Relaxed structures from a DFT study of NbZn16 (Cmcm)

They can include metastable forms and reference structures, such as a clean host or a free molecule. Learned potentials proposed many of the starting structures, and made any amorphous part.

A crystal (NbZn16), relaxed in rev-vdW-DF2:
{"group": "Cmcm", "cell": {"a": 7.666, "b": 11.406, "c": 11.6}, "sites": [["Nb", "4c", 0, 0.048, 0.25], ["Zn", "4a", 0, 0, 0], ["Zn", "4c", 0, 0.2906, 0.25], ["Zn", "8f", 0, 0.1759, 0.6407], ["Zn", "8f", 0, 0.3815, 0.5333], ["Zn", "8g", 0.1629, 0.358, 0.75], ["Zn", "16h", 0.1683, 0.187, 0.0695], ["Zn", "16h", 0.2034, 0.4459, 0.1341]]}
